Relaxed point defects in NaLi3Mg2Ge2Se8 (P1)

Each is one defect in a periodic cell, named by the atoms that it adds and removes. Nearby atoms may have rearranged, and its site needn't be the most stable one. Unless it was free, the lattice is the bulk crystal's, which may come from another functional.

Na in place of one Ge atom (Ge5Li9Mg6Na4Se24, charge -3), relaxed in r2SCAN:
48
Lattice="-0.0198 7.4728 6.7323 -8.0862 0.0398 6.7334 8.1405 -7.398 6.7293" pbc="T T T"
Mg 0.103 2.858 3.227
Li 2.052 -1.177 3.314
Se 4.309 -4.772 5.806
Se -3.912 2.774 5.804
Se -0.199 3.022 5.774
Se 1.96 -1.309 5.922
Se -1.877 -1.228 5.888
Ge 0.012 -2.387 6.71
Mg 4.17 -2.405 6.706
Li -1.916 1.333 6.687
Ge 0.052 5.128 6.72
Na -6.038 1.27 6.783
Na 1.788 1.366 6.759
Li 6.244 -5.961 6.85
Se 0.108 -2.327 9.088
Se -1.601 1.119 9.078
Se 0.044 5.095 9.08
Se -3.938 5.197 9.214
Se 4.141 -2.479 9.305
Se 6.027 -5.84 9.375
Se -3.892 -2.537 9.359
Se -6.324 1.201 9.462
Se 2.207 -5.944 9.585
Se 2.253 1.477 9.586
Li 2.101 -1.073 9.954
Na -3.896 2.515 9.993
Mg -0.019 2.714 10.034
Li -1.974 6.416 9.964
Li -1.862 -1.069 10.094
Li 6.145 -1.096 10.124
Ge 4.146 -4.693 10.196
Mg 0.084 -4.61 10.157
Ge 4.193 2.681 10.161
Se 1.992 -1.202 12.499
Se -0.065 2.89 12.647
Se -6.021 6.088 12.631
Se 0.003 -4.42 12.715
Se -1.814 -0.974 12.715
Se 6.387 -0.893 12.669
Se -3.924 2.373 12.739
Mg -3.921 4.688 13.443
Ge 0.078 -2.2 13.454
Mg 4.227 -2.219 13.516
Na 2.084 1.378 13.501
Li -1.946 1.493 13.649
Se 0.135 -2.052 15.815
Se -1.987 1.459 16.192
Li 2.284 -1.051 16.785

Na in place of one Ge atom (Ge5Li9Mg6Na4Se24, charge -2, atomic moments summing to 0.6 μB), loosely relaxed in r2SCAN:
48
Lattice="-0.0198 7.4728 6.7323 -8.0862 0.0398 6.7334 8.1405 -7.398 6.7293" pbc="T T T"
Li 2.073 -1.202 3.347
Mg 0.101 2.863 3.34
Se 4.186 -4.974 5.754
Se -3.872 2.767 5.847
Se 1.96 -1.525 5.921
Se -1.858 -1.103 5.909
Se -0.052 3.06 5.896
Na 2.079 1.28 6.268
Ge -0.071 -2.411 6.727
Li -1.813 1.403 6.734
Mg 4.13 -2.642 6.768
Ge 0.049 5.21 6.76
Li 6.18 -6.001 6.871
Na -5.973 1.368 7.097
Se 0.068 -2.395 9.086
Se -1.55 1.076 9.121
Se 0.011 5.196 9.114
Se -3.999 5.35 9.141
Se 2.297 1.488 9.306
Se 6.05 -5.823 9.408
Se -3.891 -2.561 9.395
Se 4.115 -2.5 9.354
Se 2.222 -5.93 9.586
Na -3.721 2.687 9.717
Se -6.142 1.283 9.835
Li 2.017 -1.042 9.911
Mg 0.064 2.742 9.892
Li -2.04 6.456 9.996
Li -1.863 -1.106 10.097
Li 6.133 -1.119 10.117
Ge 4.187 2.623 10.107
Mg 0.103 -4.653 10.218
Ge 4.151 -4.705 10.239
Se 1.889 -1.205 12.471
Se -3.567 2.671 12.518
Se 6.376 -0.895 12.644
Se -0.343 2.881 12.551
Se -1.92 -1.159 12.717
Se -6.039 6.255 12.701
Se 0.002 -4.508 12.783
Mg 4.178 -2.17 13.45
Ge 0.038 -2.272 13.476
Na 1.833 1.375 13.514
Mg -3.928 4.936 13.494
Li -2.036 1.203 13.698
Se 0.116 -2.081 15.827
Se -1.964 1.433 16.177
Li 2.242 -1.006 16.83

Li in place of one Se atom (Ge6Li10Mg6Na3Se23, charge +1), relaxed in r2SCAN:
48
Lattice="-0.0198 7.4728 6.7323 -8.0862 0.0398 6.7334 8.1405 -7.398 6.7293" pbc="T T T"
Li 2.231 -1.74 3.405
Se -3.772 2.564 5.632
Se 4.402 -4.89 5.736
Se 0.091 2.919 5.749
Se 2.081 -1.392 5.865
Se -1.769 -1.094 5.916
Li 6.311 -6.152 6.705
Mg 4.237 -2.573 6.736
Ge 0.079 -2.348 6.723
Li -1.768 1.335 6.708
Ge 0.142 5.083 6.681
Na 2.029 1.19 6.878
Na -5.814 1.28 7.221
Se 0.066 5.293 9.027
Se 0.201 -2.205 9.089
Se -3.787 -2.618 9.188
Se -1.794 1.359 9.227
Se 5.908 -6.013 9.286
Se -3.946 4.773 9.272
Se 4.249 -2.668 9.357
Se 2.213 1.474 9.638
Ge -4.012 2.279 9.697
Li 6.378 -0.867 9.923
Ge 3.93 -4.965 10.009
Mg 0.001 -4.541 10.135
Li -1.845 -1.08 10.092
Li 2.252 -1.138 10.121
Ge 4.21 2.642 10.126
Mg 0.035 2.904 10.055
Li -2.065 6.321 10.059
Mg 6.542 -3.799 10.629
Li -5.981 3.898 11.053
Se -4.04 2.491 12.19
Se 6.349 -1.238 12.517
Se -0.222 2.971 12.616
Se -5.976 6.162 12.565
Se 0.194 -4.635 12.724
Se 2.009 -1.326 12.676
Se -1.764 -1.172 12.742
Na 1.979 1.405 13.139
Mg -3.762 4.788 13.292
Li -2.081 1.402 13.375
Mg 4.16 -2.486 13.462
Ge 0.101 -2.428 13.528
Se 0.19 -2.359 15.914
Se -2.021 1.533 15.952
Se 1.965 1.468 16.046
Li 2.255 -0.984 16.59

Li in place of one Se atom (Ge6Li10Mg6Na3Se23, charge +3), loosely relaxed in r2SCAN:
48
Lattice="-0.0198 7.4728 6.7323 -8.0862 0.0398 6.7334 8.1405 -7.398 6.7293" pbc="T T T"
Li 2.243 -1.285 3.244
Mg 0.068 2.871 3.431
Se -3.966 2.671 5.845
Se 1.974 -1.894 5.85
Se -1.797 -1.227 5.901
Na 2.404 1.136 6.014
Se 0.035 2.83 6.107
Li -2.058 1.373 6.631
Li 6.096 -6.004 6.842
Ge 0.025 5.112 6.814
Mg 4.363 -2.841 6.864
Na -6.156 1.313 6.861
Ge 0.091 -1.775 7.095
Mg 0.364 2.484 8.748
Se 2.634 1.266 9.018
Se -2.009 1.35 9.232
Se 0.146 5.009 9.217
Se 6.11 -5.844 9.415
Se -3.8 -2.611 9.41
Se 4.229 -2.503 9.403
Se 0.137 -1.94 9.359
Se -3.871 4.85 9.397
Se 2.269 -5.875 9.498
Se -5.857 1.39 9.749
Li -1.872 6.574 9.811
Ge -3.852 2.595 10.092
Ge 4.309 2.576 10.146
Ge 4.186 -4.698 10.234
Li 2.354 -1.019 10.243
Li 6.228 -1.049 10.24
Mg 0.266 -4.465 10.295
Li -2.014 -1.006 10.324
Li -1.628 4.086 10.914
Se -3.244 2.695 12.405
Se 3.968 2.348 12.465
Se -6.076 6.114 12.745
Se -0.113 -4.42 12.816
Se -1.891 -1.134 12.848
Se 1.965 -1.11 12.774
Se 6.309 -1.042 12.848
Mg 4.136 -2.37 13.5
Na 1.444 1.567 13.478
Ge 0.08 -2.243 13.634
Mg -3.996 4.856 13.591
Li -2.69 0.86 14.079
Se 0.201 -2.113 15.992
Se -1.759 1.558 16.233
Li 2.263 -0.973 16.877

Li in place of one Se atom (Ge6Li10Mg6Na3Se23, charge -1), relaxed in r2SCAN:
48
Lattice="-0.0198 7.4728 6.7323 -8.0862 0.0398 6.7334 8.1405 -7.398 6.7293" pbc="T T T"
Mg -0.186 3.011 2.977
Li 2.031 -1.077 3.369
Se -3.79 2.514 5.642
Se -0.054 3.143 5.647
Se 4.056 -4.779 5.905
Se 2.068 -1.295 5.958
Se -1.737 -1.11 6.058
Li 6.253 -5.901 6.612
Na 1.89 1.402 6.71
Na -6.053 1.486 6.746
Li -1.836 1.493 6.707
Ge 0.148 -2.388 6.803
Mg 4.334 -2.375 6.843
Ge 0.023 5.202 6.765
Se -0.016 5.155 9.141
Se 6.08 -6.007 9.178
Se 0.266 -2.381 9.157
Se -2.186 1.433 9.348
Se -4.039 4.918 9.262
Se 4.706 -2.343 9.392
Se -4.021 -2.456 9.465
Se -6.05 1.601 9.544
Se 1.987 1.464 9.566
Mg -0.078 -4.858 9.909
Ge 4.009 -4.672 9.938
Li 2.424 -1.176 10.09
Ge -4.038 2.714 10.141
Li -1.997 6.427 10.127
Li -1.824 -1.251 10.249
Mg -0.121 2.804 10.17
Ge 3.88 2.738 10.279
Se 0.006 -4.518 12.424
Se -3.936 2.734 12.495
Se 2.098 -1.351 12.714
Se 6.295 -0.965 12.719
Se -0.003 2.868 12.737
Se -1.598 -1.023 12.82
Se -6.027 6.278 12.868
Mg 4.278 -2.575 13.315
Li 0.502 0.399 13.52
Li -2.086 1.485 13.52
Mg -3.878 5.028 13.614
Ge 0.175 -2.565 13.832
Na 3.323 0.651 14.598
Se 0.789 0.33 16.002
Se -2.424 1.626 16.049
Li -1.491 -0.635 16.855
Li 2.115 -1.334 17.13

Li in place of one Se atom (Ge6Li10Mg6Na3Se23, charge +2, atomic moments summing to 0.6 μB), relaxed in r2SCAN:
48
Lattice="-0.0198 7.4728 6.7323 -8.0862 0.0398 6.7334 8.1405 -7.398 6.7293" pbc="T T T"
Li 2.195 -1.746 3.4
Se -3.768 2.535 5.617
Se 4.374 -4.905 5.746
Se 0.082 2.888 5.743
Se 2.073 -1.417 5.846
Se -1.783 -1.092 5.914
Li 6.296 -6.157 6.673
Mg 4.228 -2.588 6.741
Ge 0.072 -2.344 6.721
Li -1.777 1.337 6.653
Ge 0.112 5.054 6.68
Na 2 1.142 6.867
Na -5.878 1.254 6.998
Se 0.037 5.249 9.023
Se 0.181 -2.163 9.081
Se 5.892 -6.032 9.247
Se -3.81 -2.622 9.227
Se -1.771 1.332 9.223
Se -3.942 4.811 9.218
Se 4.255 -2.675 9.36
Se 2.229 1.44 9.615
Li 6.376 -0.885 9.911
Ge -3.666 2.55 9.898
Ge 3.929 -4.968 9.988
Mg -0.012 -4.502 10.117
Li 2.259 -1.164 10.135
Ge 4.207 2.626 10.144
Mg 0.127 2.891 10.081
Li -2.008 6.387 10.08
Li -1.876 -1.151 10.165
Mg 6.566 -3.842 10.57
Li -6.064 3.893 11.057
Se -4.012 2.518 12.243
Se 6.355 -1.238 12.505
Se -0.241 2.97 12.618
Se -5.99 6.113 12.559
Se 0.146 -4.61 12.699
Se 2.009 -1.315 12.688
Se -1.773 -1.164 12.773
Na 1.958 1.41 13.168
Mg 4.172 -2.501 13.35
Li -2.017 1.356 13.437
Mg -3.777 4.858 13.366
Ge 0.103 -2.421 13.528
Se 0.206 -2.38 15.915
Se -2.019 1.535 15.976
Se 1.946 1.487 16.054
Li 2.17 -0.932 16.647

Li in place of one Ge atom (Ge5Li10Mg6Na3Se24, charge -3), relaxed in r2SCAN:
48
Lattice="-0.0198 7.4728 6.7323 -8.0862 0.0398 6.7334 8.1405 -7.398 6.7293" pbc="T T T"
Li 1.913 -1.263 3.313
Mg -0.072 2.824 3.461
Se 4.146 -4.75 5.748
Se 2.023 -1.266 5.918
Se -0.27 3.002 5.946
Se -1.789 -1.194 6.023
Li -2.062 1.344 6.543
Li 0.415 5.445 6.478
Mg 4.184 -2.423 6.726
Na -6.137 1.288 6.667
Na 1.794 1.421 6.669
Li 6.023 -6.034 6.829
Ge 0.107 -2.359 6.76
Mg -2.161 4.509 7.055
Se -0.14 5.21 9.043
Se 0.102 -2.213 9.144
Se -3.95 4.693 9.083
Se -4.031 -2.546 9.284
Se 4.173 -2.517 9.285
Se -2.09 1.397 9.287
Se 5.97 -5.996 9.405
Se 2.18 -5.881 9.543
Se -5.997 1.412 9.546
Se 2.145 1.454 9.517
Mg -0.014 2.951 10.043
Li -2.014 -1.1 10.088
Ge -3.995 2.59 10.1
Ge 4.081 2.689 10.136
Ge 4.151 -4.709 10.24
Mg 0.034 -4.577 10.18
Li 2.185 -1.15 10.187
Li 6.097 -1.007 10.208
Li -2.087 6.238 10.179
Se -5.562 6.336 12.372
Se -3.894 2.515 12.471
Se 4.139 -4.51 12.556
Se 6.36 -0.729 12.603
Se -0.195 -4.474 12.731
Se 2.016 -1.366 12.677
Se -1.863 -0.995 12.689
Se -0.015 2.915 12.672
Mg -3.911 4.903 13.394
Ge 0.058 -2.249 13.47
Na 2.05 1.23 13.483
Li -1.911 1.45 13.48
Se 0.059 -2.146 15.849
Se -2.1 1.575 16.032
Li 2.308 -1.113 16.688

Li in place of one Ge atom (Ge5Li10Mg6Na3Se24, charge -2, atomic moments summing to 0.6 μB), relaxed in r2SCAN:
48
Lattice="-0.0198 7.4728 6.7323 -8.0862 0.0398 6.7334 8.1405 -7.398 6.7293" pbc="T T T"
Li 1.901 -1.257 3.316
Mg -0.069 2.825 3.411
Se 4.168 -4.78 5.743
Se 2.012 -1.266 5.913
Se -0.35 3.012 5.909
Se -1.794 -1.193 6.031
Li -2.089 1.316 6.596
Li 0.466 5.328 6.572
Mg 4.199 -2.425 6.667
Na -6.049 1.318 6.685
Na 1.741 1.42 6.675
Li 6.066 -6.003 6.85
Ge 0.106 -2.365 6.769
Mg -2.14 4.547 7.198
Se -0.172 5.206 9.049
Se 0.095 -2.213 9.144
Se -3.988 4.713 9.116
Se 4.184 -2.491 9.233
Se -4.05 -2.561 9.291
Se -2.106 1.419 9.284
Se 5.956 -5.992 9.417
Se -6.007 1.414 9.547
Se 2.12 1.453 9.517
Se 2.185 -5.866 9.558
Li -2.02 -1.099 10.048
Li 2.186 -1.14 10.126
Ge -4.012 2.593 10.117
Ge 4.071 2.669 10.13
Mg -0.024 2.939 10.074
Ge 4.149 -4.663 10.198
Mg 0.015 -4.576 10.17
Li 6.117 -1.018 10.164
Li -2.108 6.248 10.209
Se -5.587 6.336 12.382
Se 4.159 -4.363 12.533
Se -3.925 2.504 12.483
Se 2.062 -1.412 12.64
Se 6.377 -0.74 12.598
Se -0.143 -4.507 12.736
Se -1.801 -1.014 12.652
Se -0.023 2.91 12.685
Mg -3.906 4.89 13.408
Ge 0.083 -2.284 13.46
Na 2.051 1.216 13.479
Li -1.922 1.444 13.479
Se 0.084 -2.142 15.834
Se -2.107 1.557 16.028
Li 2.291 -1.078 16.68

Mg in place of one Se atom (Ge6Li9Mg7Na3Se23, charge +2), relaxed in r2SCAN:
48
Lattice="-0.0198 7.4728 6.7323 -8.0862 0.0398 6.7334 8.1405 -7.398 6.7293" pbc="T T T"
Li -1.816 -0.712 3.319
Mg 0.077 2.917 3.402
Li 2.321 -1.347 3.545
Se -3.921 2.716 5.838
Se -1.751 -1.2 5.905
Se 2.113 -1.385 6.021
Na 2.319 1.356 5.987
Se -0.06 2.87 6.11
Li -2.073 1.283 6.633
Mg 4.194 -2.71 6.741
Li 6.05 -5.892 6.809
Ge 0.223 -2.691 6.795
Na -6.126 1.322 6.78
Ge 0.004 5.126 6.852
Mg 0.377 2.397 8.714
Se 2.671 1.246 8.97
Se 0.158 -2.104 9.15
Se -1.997 1.28 9.244
Se 0.206 4.942 9.308
Se 6.121 -5.773 9.369
Se -3.821 -2.625 9.392
Se 4.24 -2.479 9.367
Se -3.776 4.815 9.383
Se 2.28 -5.883 9.529
Se -5.872 1.402 9.698
Ge -3.851 2.539 10.045
Li 2.222 -1.109 10.142
Ge 4.183 -4.654 10.215
Ge 4.283 2.576 10.161
Mg 0.236 -4.393 10.26
Li -1.879 -1.204 10.271
Li 6.242 -1.059 10.255
Mg -1.584 4.205 11.117
Se -3.234 2.664 12.386
Se 3.882 2.385 12.477
Se -0.087 -4.405 12.816
Se -1.879 -1.105 12.837
Se 1.962 -1.06 12.757
Se -6.072 6.076 12.791
Se 6.323 -0.982 12.897
Mg 4.123 -2.318 13.463
Na 1.26 1.626 13.493
Ge 0.077 -2.213 13.61
Mg -3.857 4.945 13.573
Li -2.989 0.698 14.241
Se 0.24 -2.076 15.985
Se -1.79 1.534 16.257
Li 2.315 -0.97 16.891

Mg in place of one Se atom (Ge6Li9Mg7Na3Se23, charge -2), loosely relaxed in r2SCAN:
48
Lattice="-0.0198 7.4728 6.7323 -8.0862 0.0398 6.7334 8.1405 -7.398 6.7293" pbc="T T T"
Mg -0.007 3.115 3.184
Li 2.141 -1.085 3.427
Se -3.752 2.458 5.611
Se 4.305 -4.764 5.776
Se -1.719 -1.084 5.949
Se 0.004 2.953 5.859
Se 2.115 -1.249 5.987
Li 6.424 -5.954 6.716
Ge 0.147 -2.353 6.749
Mg 4.34 -2.375 6.711
Li -1.829 1.423 6.724
Na 2.141 1.436 6.661
Ge 0.173 5.129 6.705
Na -5.936 1.317 6.827
Se 0.161 -2.44 9.128
Se 0.119 5.235 9.106
Se 6.281 -5.954 9.244
Se -3.959 4.817 9.232
Se 4.571 -2.346 9.266
Se -2.036 1.383 9.329
Se -3.945 -2.435 9.35
Se 2.051 1.513 9.498
Se -5.92 1.511 9.651
Ge 4.13 -4.854 9.878
Li 2.26 -1.266 9.897
Mg -0.048 -4.908 10.027
Li -1.963 6.445 9.991
Ge -3.902 2.639 10.145
Mg -0.042 2.882 10.079
Ge 3.955 2.775 10.162
Li -1.822 -1.159 10.291
Li 4.714 -0.324 10.932
Se 2.651 -1.151 12.371
Se 0.204 -4.538 12.492
Se -3.642 2.668 12.497
Se 0.166 2.937 12.64
Se -5.918 6.172 12.601
Se 6.405 -1.027 12.745
Se -1.627 -1.021 12.872
Mg 4.442 -2.63 13.324
Li -1.683 1.422 13.515
Mg -3.81 5.013 13.469
Ge 0.573 -2.365 13.584
Na 2.222 1.246 13.705
Mg -1.032 -1.392 15.67
Se 0.816 0.379 15.906
Se -2.357 1.532 16.051
Li 1.952 -1.586 16.805

Mg in place of one Se atom (Ge6Li9Mg7Na3Se23, charge +3, atomic moments summing to 0.6 μB), relaxed in r2SCAN:
48
Lattice="-0.0198 7.4728 6.7323 -8.0862 0.0398 6.7334 8.1405 -7.398 6.7293" pbc="T T T"
Li -1.764 -0.713 3.136
Li 2.3 -1.342 3.442
Mg 0.07 2.932 3.395
Se -1.743 -1.25 5.871
Se -3.947 2.682 5.852
Se 2.12 -1.505 5.97
Na 2.348 1.313 5.981
Se -0.041 2.84 6.097
Li -2.067 1.308 6.602
Li 6.035 -5.927 6.818
Mg 4.273 -2.784 6.8
Na -6.167 1.3 6.786
Ge 0.005 5.099 6.821
Ge 0.18 -2.335 6.983
Mg 0.398 2.389 8.699
Se 2.698 1.252 8.951
Se -2.008 1.294 9.207
Se 0.162 -1.997 9.303
Se 0.203 4.935 9.281
Se 6.112 -5.755 9.376
Se -3.797 -2.621 9.391
Se 4.254 -2.477 9.39
Se -3.835 4.804 9.385
Se 2.265 -5.859 9.541
Se -5.897 1.373 9.711
Ge -3.881 2.511 10.026
Ge 4.176 -4.656 10.236
Li 2.322 -1.048 10.173
Ge 4.311 2.579 10.16
Mg 0.246 -4.397 10.313
Li -1.957 -1.113 10.319
Li 6.252 -1.039 10.272
Mg -1.697 4.209 10.93
Se -3.193 2.646 12.359
Se 3.881 2.362 12.465
Se 1.958 -1.101 12.741
Se -0.123 -4.41 12.846
Se -6.07 6.062 12.787
Se -1.895 -1.107 12.859
Se 6.314 -1.006 12.912
Mg 4.116 -2.35 13.458
Na 1.336 1.531 13.541
Ge 0.069 -2.219 13.625
Mg -3.903 4.875 13.577
Li -2.931 0.725 14.249
Se 0.241 -2.059 15.99
Se -1.756 1.555 16.26
Li 2.293 -0.933 16.908

Mg in place of one Se atom (Ge6Li9Mg7Na3Se23, charge -1, atomic moments summing to 0.6 μB), relaxed in r2SCAN:
48
Lattice="-0.0198 7.4728 6.7323 -8.0862 0.0398 6.7334 8.1405 -7.398 6.7293" pbc="T T T"
Li 2.164 -1.145 3.423
Mg 0.026 2.056 3.796
Se -3.601 2.544 5.62
Se 4.318 -4.795 5.794
Se -1.696 -1.082 5.945
Se 2.148 -1.243 5.962
Se 0.158 2.784 6.149
Na -5.913 1.484 6.647
Li 6.428 -5.987 6.69
Mg 4.357 -2.383 6.683
Ge 0.174 -2.334 6.708
Li -1.804 1.366 6.822
Ge 0.144 5.19 6.765
Na 2.326 1.322 6.938
Se 0.192 -2.4 9.075
Se 6.162 -6.008 9.204
Se 4.724 -2.24 9.249
Se -4.041 4.808 9.217
Se 0.064 5.315 9.241
Se -3.938 -2.443 9.362
Se -2.027 1.427 9.371
Se -5.832 1.392 9.473
Se 2.1 1.447 9.694
Li 2.308 -1.319 9.814
Mg 0.011 -4.877 9.883
Ge 4.133 -4.756 9.951
Li -2.073 6.375 10.02
Ge -3.922 2.641 10.134
Mg -0.015 2.938 10.07
Li -1.811 -1.119 10.151
Ge 3.984 2.796 10.189
Li 4.769 -0.18 10.879
Se 0.101 -4.524 12.374
Se 2.271 -1.417 12.363
Se -3.736 2.729 12.467
Se 0.185 2.956 12.637
Se -1.636 -0.963 12.717
Se 6.262 -0.95 12.729
Se -5.843 6.297 12.725
Mg 4.353 -2.551 13.33
Li -1.764 1.542 13.283
Mg -3.797 5.061 13.482
Ge 0.41 -2.467 13.579
Na 2.167 1.125 13.557
Mg -1.226 -0.894 15.327
Se 0.882 0.343 15.911
Se -2.33 1.631 15.911
Li 2.197 -1.351 17.031

Mg in place of one Li atom (Ge6Li8Mg7Na3Se24, charge +1), relaxed in r2SCAN:
48
Lattice="-0.0198 7.4728 6.7323 -8.0862 0.0398 6.7334 8.1405 -7.398 6.7293" pbc="T T T"
Li 2.2 -1.189 3.315
Mg 0.06 2.825 3.28
Se 4.231 -4.849 5.778
Se -3.956 2.618 5.768
Se 2.034 -1.309 5.865
Se -0.028 2.9 5.907
Se -1.831 -1.045 5.969
Mg 4.218 -2.49 6.697
Na -6.18 1.269 6.702
Mg -1.945 1.437 6.747
Ge 0.017 5.128 6.745
Li 6.181 -6.024 6.79
Ge 0.099 -2.297 6.753
Na 2.089 1.296 6.759
Se 0.118 -2.173 9.104
Se 0.072 5.243 9.101
Se -3.903 -2.58 9.313
Se 4.2 -2.579 9.303
Se -2.023 1.459 9.334
Se -3.94 4.878 9.298
Se 6.086 -6.005 9.374
Se 2.231 -5.992 9.527
Se -5.878 1.439 9.5
Se 2.218 1.441 9.546
Ge 4.183 -4.792 10.1
Mg 0.084 -4.564 10.078
Li -1.95 -1.116 10.124
Li 2.217 -1.138 10.057
Li 6.154 -1.08 10.101
Ge -3.959 2.675 10.123
Mg 0.122 2.879 10.098
Li -1.989 6.348 10.095
Ge 4.176 2.642 10.165
Se -3.831 2.639 12.457
Se 2.022 -1.263 12.597
Se -6.103 6.113 12.592
Se -0.082 -4.452 12.654
Se -1.807 -1 12.698
Se 6.291 -1.041 12.698
Se -0.128 3.01 12.659
Mg 4.177 -2.399 13.445
Na 1.954 1.371 13.443
Ge 0.064 -2.263 13.453
Li -1.92 1.443 13.543
Mg -3.947 4.962 13.464
Se 0.116 -2.151 15.82
Se -2.028 1.481 16.089
Li 2.198 -1.102 16.768

Mg in place of one Ge atom (Ge5Li9Mg7Na3Se24, charge -1, atomic moments summing to 0.6 μB), relaxed in r2SCAN:
48
Lattice="-0.0198 7.4728 6.7323 -8.0862 0.0398 6.7334 8.1405 -7.398 6.7293" pbc="T T T"
Li 2.1 -1.176 3.317
Mg 0.065 2.815 3.365
Se 4.133 -4.991 5.744
Se -3.88 2.709 5.798
Se 1.978 -1.503 5.874
Se -1.836 -0.998 5.928
Se -0.016 2.991 5.945
Na 2.213 1.311 6.226
Mg 4.152 -2.643 6.73
Ge -0.054 -2.326 6.713
Ge 0.053 5.175 6.745
Li 6.162 -6.02 6.807
Li -1.866 1.468 6.781
Na -5.979 1.346 7.065
Se 0.072 -2.31 9.077
Se 0.036 5.214 9.101
Se -1.887 1.269 9.237
Se -3.977 5.076 9.207
Se 4.134 -2.532 9.31
Se 2.275 1.476 9.263
Se 6.047 -5.896 9.363
Se -3.896 -2.54 9.406
Se 2.225 -5.953 9.517
Se -6.007 1.36 9.844
Mg 0.032 2.75 9.806
Li 2.106 -1.073 9.953
Mg -3.834 2.7 10.005
Li -2.056 6.394 10.011
Li -1.882 -1.054 10.101
Li 6.135 -1.131 10.111
Ge 4.157 2.634 10.11
Ge 4.16 -4.736 10.189
Mg 0.117 -4.616 10.19
Se 1.932 -1.229 12.524
Se -0.415 2.973 12.491
Se -3.444 2.782 12.572
Se -1.877 -1.156 12.712
Se 6.346 -0.969 12.655
Se -6.049 6.231 12.668
Se 0.006 -4.524 12.763
Ge 0.062 -2.302 13.494
Mg 4.185 -2.282 13.46
Na 1.756 1.388 13.456
Mg -3.897 5.062 13.544
Li -1.982 1.184 13.72
Se 0.127 -2.133 15.852
Se -1.983 1.457 16.189
Li 2.26 -1.054 16.791

Ge in place of one Se atom (Ge7Li9Mg6Na3Se23, charge -2), loosely relaxed in r2SCAN:
48
Lattice="-0.0198 7.4728 6.7323 -8.0862 0.0398 6.7334 8.1405 -7.398 6.7293" pbc="T T T"
Li 2.193 -1.068 3.407
Se 4.236 -4.876 5.674
Se -3.955 2.492 5.689
Se -0.176 3.151 5.845
Se 2.197 -1.398 6.02
Se -1.64 -1.1 6.057
Na 1.917 1.376 6.349
Mg 4.561 -2.52 6.56
Ge 0.213 -2.475 6.726
Li -1.956 1.485 6.702
Li 6.197 -5.859 6.931
Ge 0.019 5.206 6.917
Na -6.176 1.543 7.003
Se 5.186 -2.664 9.123
Se 0.302 -2.562 9.084
Se -3.936 -2.447 9.316
Se -2.099 1.466 9.273
Se 2.157 1.456 9.263
Se -4.033 4.837 9.337
Se 0.08 5.176 9.275
Se 6.139 -6.084 9.46
Li 2.296 -1.086 9.735
Li -1.796 -1.167 9.782
Se -6.043 1.594 9.8
Ge 3.975 -4.905 9.907
Mg 7.407 -3.897 10.027
Ge 4.242 2.616 9.967
Mg 0.073 2.731 10.02
Mg 0.126 -4.981 10.109
Ge -3.977 2.635 10.198
Li -2.01 6.331 10.151
Li -6.038 5.851 10.462
Li 5.64 -0.818 10.672
Se 2.233 -1.32 12.321
Se -1.718 -0.914 12.284
Se -3.79 2.741 12.558
Se 0.005 2.84 12.589
Se -0.08 -4.319 12.66
Se -6.11 6.338 12.887
Se 6.221 -0.947 13.053
Mg 4.172 -2.606 13.446
Ge 0.147 -2.001 13.39
Li -1.887 1.35 13.42
Na 2.102 1.213 13.453
Mg -3.877 5.098 13.521
Ge -0.13 -1.16 15.801
Se -1.924 1.089 15.957
Se 1.824 0.699 16.157

Ge in place of one Se atom (Ge7Li9Mg6Na3Se23, charge -1, atomic moments summing to 0.4 μB), loosely relaxed in r2SCAN:
48
Lattice="-0.0198 7.4728 6.7323 -8.0862 0.0398 6.7334 8.1405 -7.398 6.7293" pbc="T T T"
Li 2.232 -1.158 3.391
Se -3.698 2.667 5.616
Se 4.307 -4.843 5.672
Se 0.063 3.166 5.741
Se 2.167 -1.387 5.956
Se -1.636 -1.092 6.001
Na 2.093 1.363 6.297
Mg 4.452 -2.471 6.616
Ge 0.208 -2.446 6.732
Li -1.737 1.478 6.695
Li 6.322 -5.891 6.817
Ge 0.097 5.227 6.857
Na -5.864 1.544 7.028
Se 0.297 -2.483 9.092
Se 4.64 -2.591 9.222
Se -1.919 1.46 9.243
Se 0.052 5.262 9.217
Se 5.748 -6.04 9.289
Se -3.893 -2.487 9.304
Se 2.196 1.517 9.277
Se -4.009 4.781 9.346
Li 2.391 -1.156 9.782
Se -5.807 1.401 9.794
Ge 3.614 -4.905 9.927
Li -1.761 -1.137 9.873
Ge 4.102 2.712 10.05
Mg 0.12 2.835 10.048
Mg 0.07 -4.907 10.097
Li -2.082 6.398 10.099
Ge -3.839 2.549 10.168
Li 5.708 -0.652 10.445
Li -6.065 5.619 10.51
Mg 6.429 -3.925 10.63
Se 2.209 -1.269 12.363
Se -1.692 -1.013 12.389
Se -3.618 2.714 12.514
Se 0.14 -4.44 12.646
Se 0.136 2.854 12.614
Se 6.301 -0.964 12.875
Se -5.996 6.338 12.885
Ge 0.211 -2.149 13.399
Li -1.759 1.338 13.412
Mg 4.184 -2.464 13.484
Mg -3.807 5.045 13.47
Na 2.221 1.232 13.595
Ge -0.221 -1.442 15.794
Se -2.162 1.529 15.952
Se 1.367 0.424 16.117
